Relaxed point defects in Nb3Ge2 (P4/mbm)

Each is one defect in a periodic cell, named by the atoms that it adds and removes. Nearby atoms may have rearranged, and its site needn't be the most stable one. Unless it was free, the lattice is the bulk crystal's, which may come from another functional.

One interstitial P atom (Ge32Nb48P), relaxed in r2SCAN with the lattice free:
81
Lattice="6.8649 6.8649 7.1791 6.8649 -6.8649 7.1791 27.4598 0 14.3582" pbc="T T T"
Nb 2.246 1.114 1.782
Ge 4.356 0.871 3.639
Nb 7.956 -2.22 5.332
Nb 5.69 -4.55 5.358
Nb 5.799 2.205 5.411
Ge 7.756 -4.351 7.105
Ge 9.399 -0.886 7.105
Nb 6.874 -0.015 7.182
Ge 11.236 0.915 7.17
Ge 7.819 2.487 7.182
P 10.31 -3.44 8.961
Nb 11.509 -1.129 8.961
Nb 9.198 1.14 8.961
Nb 15.972 1.117 8.961
Nb 12.57 2.306 8.961
Nb 11.422 5.71 8.961
Ge 16.236 -0.949 10.741
Nb 13.735 -0.004 10.74
Ge 18.062 0.891 10.743
Ge 14.641 2.538 10.743
Nb 10.31 3.425 10.748
Ge 12.801 4.363 10.741
Ge 14.665 -4.366 10.752
Ge 12.864 -2.529 10.818
Ge 11.236 0.915 10.752
Nb 16.065 -5.685 12.537
Nb 18.285 -1.195 12.537
Nb 15.955 1.071 12.511
Nb 19.529 2.205 12.511
Nb 19.42 -4.55 12.564
Nb 14.93 -2.33 12.564
Nb 21.685 -2.22 12.59
Nb 17.175 3.425 13.843
Ge 16.249 -0.93 14.35
Ge 18.086 0.871 14.284
Ge 21.53 2.499 14.35
Ge 19.729 4.336 14.284
Ge 21.506 -4.327 14.358
Nb 17.175 -3.44 14.354
Ge 19.666 -2.501 14.361
Ge 23.153 -0.906 14.358
Nb 13.75 -0.011 14.362
Nb 20.611 0 14.362
Ge 24.978 0.934 14.361
Nb 20.6 6.861 14.362
Nb 21.732 -2.237 16.14
Nb 25.243 -1.132 16.14
Nb 22.921 1.165 16.14
Nb 19.486 2.226 16.14
Nb 26.325 2.313 16.14
Nb 21.755 4.537 16.14
Nb 25.159 5.685 16.14
Ge 28.414 -4.378 17.92
Nb 24.04 -3.44 17.944
Ge 26.574 -2.553 17.923
Ge 23.153 -0.906 17.923
Ge 29.979 -0.93 17.931
Nb 20.611 0 17.919
Nb 27.48 -0.011 17.919
Ge 24.978 0.934 17.92
Nb 24.04 3.425 17.927
Ge 26.549 4.351 17.931
Ge 28.351 2.514 17.997
Nb 30.905 3.425 18.438
Nb 29.795 -5.685 19.744
Nb 28.659 -2.33 19.716
Nb 32.015 -1.195 19.744
Nb 25.26 -1.086 19.69
Nb 29.685 1.071 19.769
Nb 30.905 -3.44 21.533
Ge 33.414 -2.514 21.529
Ge 29.966 -0.949 21.54
Ge 31.792 0.891 21.537
Nb 30.905 3.425 21.515
Ge 33.439 4.312 21.537
Nb 35.459 -2.241 23.319
Nb 33.213 2.222 23.319
Nb 35.51 4.544 23.319
Nb 34.333 -0.015 25.098
Ge 36.859 -0.886 25.176
Nb 38.99 -1.086 26.948
